Relaxed structures: Fm-3m YP(100) on P63/mmc Mg(0001)

8 cells of YP(100) on 15 of Mg(0001), with [010] along [7-5-20]; the film is strained by +1.8% and −2.0% in the plane and +0.2% along its normal. The learned potential PET-MAD placed the film on the substrate, for up to three pairs of terminations. DFT then relaxed up to 6 Å on each side of the interface, with the rest of the substrate held and the rest of the film rigid, and the same atoms of each slab alone.

The interface (75 Mg, 40 P and 40 Y atoms), relaxed in r2SCAN+rVV10:
155
Lattice="-3.1418 10.8834 0 -10.9962 -2.7208 0 0 0 38.4" pbc="T T F"
Mg -9.425 -1.814 6.94
Mg -10.996 0.907 6.94
Mg -7.854 0.907 6.94
Mg -4.712 0.907 6.94
Mg -1.571 0.907 6.94
Mg -12.567 3.628 6.94
Mg -9.425 3.628 6.94
Mg -6.283 3.628 6.94
Mg -3.142 3.628 6.94
Mg -10.996 6.349 6.94
Mg -7.854 6.349 6.94
Mg -4.713 6.349 6.94
Mg -9.425 9.07 6.94
Mg -6.283 9.07 6.94
Mg -3.142 9.07 6.94
Mg -10.995 -0.908 9.557
Mg -7.853 -0.908 9.557
Mg -4.711 -0.908 9.557
Mg -9.424 1.813 9.557
Mg -6.282 1.813 9.557
Mg -3.14 1.813 9.557
Mg -10.995 4.534 9.557
Mg -7.853 4.534 9.557
Mg -4.711 4.534 9.557
Mg -1.57 4.534 9.557
Mg -12.566 7.255 9.557
Mg -9.424 7.255 9.557
Mg -6.282 7.255 9.557
Mg -3.14 7.255 9.557
Mg -4.711 9.975 9.557
Mg -9.425 -1.814 12.154
Mg -10.996 0.907 12.154
Mg -7.854 0.907 12.154
Mg -4.713 0.907 12.154
Mg -1.571 0.907 12.154
Mg -12.567 3.628 12.154
Mg -9.425 3.628 12.154
Mg -6.283 3.628 12.154
Mg -3.142 3.628 12.154
Mg -10.996 6.349 12.154
Mg -7.854 6.349 12.154
Mg -4.713 6.349 12.154
Mg -9.425 9.07 12.154
Mg -6.283 9.069 12.154
Mg -3.142 9.069 12.154
Mg -4.665 4.49 14.604
Mg -3.075 7.248 14.621
Mg -6.266 1.76 14.688
Mg -7.877 4.579 14.729
Mg -12.526 7.269 14.72
Mg -6.331 7.277 14.723
Mg -4.752 9.962 14.739
Mg -10.997 -0.922 14.76
Mg -7.848 -0.916 14.795
Mg -4.725 -0.899 14.835
Mg -9.412 1.833 14.762
Mg -3.149 1.832 14.805
Mg -11.014 4.532 14.806
Mg -1.586 4.541 14.819
Mg -9.439 7.268 14.838
Mg -4.65 6.299 16.926
Mg -6.203 3.661 17.009
Mg -3.15 8.973 17.091
Mg -10.892 0.834 17.297
Mg -1.479 0.876 17.327
Mg -7.797 0.995 17.338
Mg -9.453 -1.871 17.396
Mg -9.367 3.567 17.381
Mg -4.735 0.902 17.489
Mg -11.01 6.372 17.462
Mg -6.185 9.041 17.534
Mg -9.474 9.094 17.523
Mg -3.156 3.624 17.613
Mg -12.568 3.652 17.589
Mg -7.766 6.288 17.573
P -11.109 -1.139 19.778
P -9.149 2.249 19.881
P -10.693 7.7 19.902
P -5.603 0.19 19.982
P -12.663 4.292 20.127
P -7.185 5.653 20.096
P -5.218 9.062 20.058
Y -8.361 -0.471 20.22
Y -6.395 2.915 20.188
P -3.635 3.604 20.157
Y -4.425 6.336 20.193
Y -13.45 7.022 20.193
Y -2.87 0.888 20.268
Y -11.921 1.595 20.278
Y -9.914 4.969 20.273
Y -7.918 8.349 20.302
P -8.357 -0.472 22.935
P -6.394 2.922 22.935
P -4.425 6.333 22.947
P -13.455 7.02 22.93
Y -11.098 -1.153 22.986
Y -5.606 0.208 22.973
P -2.845 0.888 22.972
P -11.872 1.559 22.972
Y -9.135 2.246 22.977
Y -3.645 3.609 22.989
Y -12.673 4.296 22.985
P -9.922 4.969 22.974
Y -7.169 5.643 22.984
Y -10.71 7.693 22.974
P -7.967 8.374 22.986
Y -5.202 9.053 22.98
P -11.101 -1.151 25.79
Y -8.352 -0.471 25.79
P -5.603 0.21 25.79
Y -2.854 0.89 25.79
Y -11.887 1.57 25.79
P -9.137 2.25 25.79
Y -6.388 2.931 25.79
P -3.639 3.611 25.79
P -12.672 4.291 25.79
Y -9.923 4.971 25.79
P -7.174 5.651 25.79
Y -4.425 6.332 25.79
Y -13.457 7.012 25.79
P -10.708 7.692 25.79
Y -7.959 8.372 25.79
P -5.21 9.052 25.79
Y -11.099 -1.148 28.635
P -8.354 -0.466 28.608
Y -5.601 0.213 28.635
P -2.856 0.894 28.608
P -11.888 1.575 28.608
Y -9.136 2.253 28.635
P -6.39 2.935 28.608
Y -3.638 3.614 28.635
Y -12.67 4.294 28.635
P -9.925 4.976 28.608
Y -7.172 5.654 28.635
P -4.426 6.336 28.608
P -13.459 7.016 28.608
Y -10.707 7.695 28.635
P -7.961 8.377 28.608
Y -5.209 9.055 28.635
Y -8.35 -0.466 31.362
Y -2.852 0.894 31.362
Y -11.884 1.574 31.362
Y -6.386 2.935 31.362
Y -9.921 4.975 31.362
Y -4.423 6.336 31.362
Y -13.455 7.016 31.362
Y -7.957 8.376 31.362
P -11.099 -1.145 31.483
P -5.601 0.215 31.483
P -9.135 2.256 31.483
P -3.637 3.616 31.483
P -12.67 4.296 31.483
P -7.172 5.657 31.483
P -10.706 7.697 31.483
P -5.208 9.058 31.483

The strained slab of Fm-3m YP(100) alone (40 P and 40 Y atoms), relaxed in r2SCAN+rVV10:
80
Lattice="-3.1418 10.8834 0 -10.9962 -2.7208 0 0 0 25.6" pbc="T T F"
P -11.091 -1.157 7.107
P -5.593 0.203 7.107
P -9.128 2.244 7.107
P -3.63 3.604 7.107
P -12.662 4.285 7.107
P -7.164 5.645 7.107
P -10.699 7.685 7.107
P -5.2 9.046 7.107
Y -8.342 -0.478 7.228
Y -2.844 0.882 7.228
Y -11.876 1.563 7.228
Y -6.378 2.923 7.228
Y -9.913 4.964 7.228
Y -4.415 6.324 7.228
Y -13.447 7.004 7.228
Y -7.949 8.365 7.228
Y -11.092 -1.16 9.954
P -8.346 -0.478 9.981
Y -5.594 0.2 9.954
P -2.848 0.883 9.981
P -11.88 1.563 9.981
Y -9.129 2.241 9.954
P -6.382 2.923 9.981
Y -3.63 3.601 9.954
Y -12.663 4.282 9.954
P -9.916 4.964 9.981
Y -7.165 5.642 9.954
P -4.418 6.324 9.981
P -13.451 7.005 9.981
Y -10.699 7.683 9.954
P -7.953 8.365 9.981
Y -5.201 9.043 9.954
P -11.092 -1.162 12.801
Y -8.343 -0.482 12.801
P -5.594 0.199 12.801
Y -2.845 0.879 12.801
Y -11.877 1.559 12.801
P -9.128 2.239 12.801
Y -6.379 2.92 12.801
P -3.63 3.6 12.801
P -12.663 4.28 12.801
Y -9.914 4.96 12.801
P -7.165 5.64 12.801
Y -4.416 6.321 12.801
Y -13.448 7.001 12.801
P -10.699 7.681 12.801
Y -7.95 8.361 12.801
P -5.201 9.041 12.801
Y -11.09 -1.159 15.645
P -8.344 -0.477 15.619
Y -5.592 0.202 15.645
P -2.846 0.883 15.619
P -11.879 1.564 15.619
Y -9.127 2.242 15.645
P -6.381 2.924 15.619
Y -3.628 3.603 15.645
Y -12.661 4.283 15.645
P -9.915 4.965 15.619
Y -7.163 5.643 15.645
P -4.417 6.325 15.619
P -13.45 7.005 15.619
Y -10.697 7.684 15.645
P -7.952 8.366 15.619
Y -5.199 9.044 15.645
Y -8.341 -0.477 18.372
Y -2.843 0.883 18.372
Y -11.875 1.563 18.372
Y -6.377 2.924 18.372
Y -9.912 4.964 18.372
Y -4.413 6.325 18.372
Y -13.446 7.005 18.372
Y -7.948 8.365 18.372
P -11.09 -1.156 18.493
P -5.592 0.204 18.493
P -9.126 2.245 18.493
P -3.628 3.605 18.493
P -12.661 4.285 18.493
P -7.163 5.646 18.493
P -10.697 7.686 18.493
P -5.199 9.047 18.493
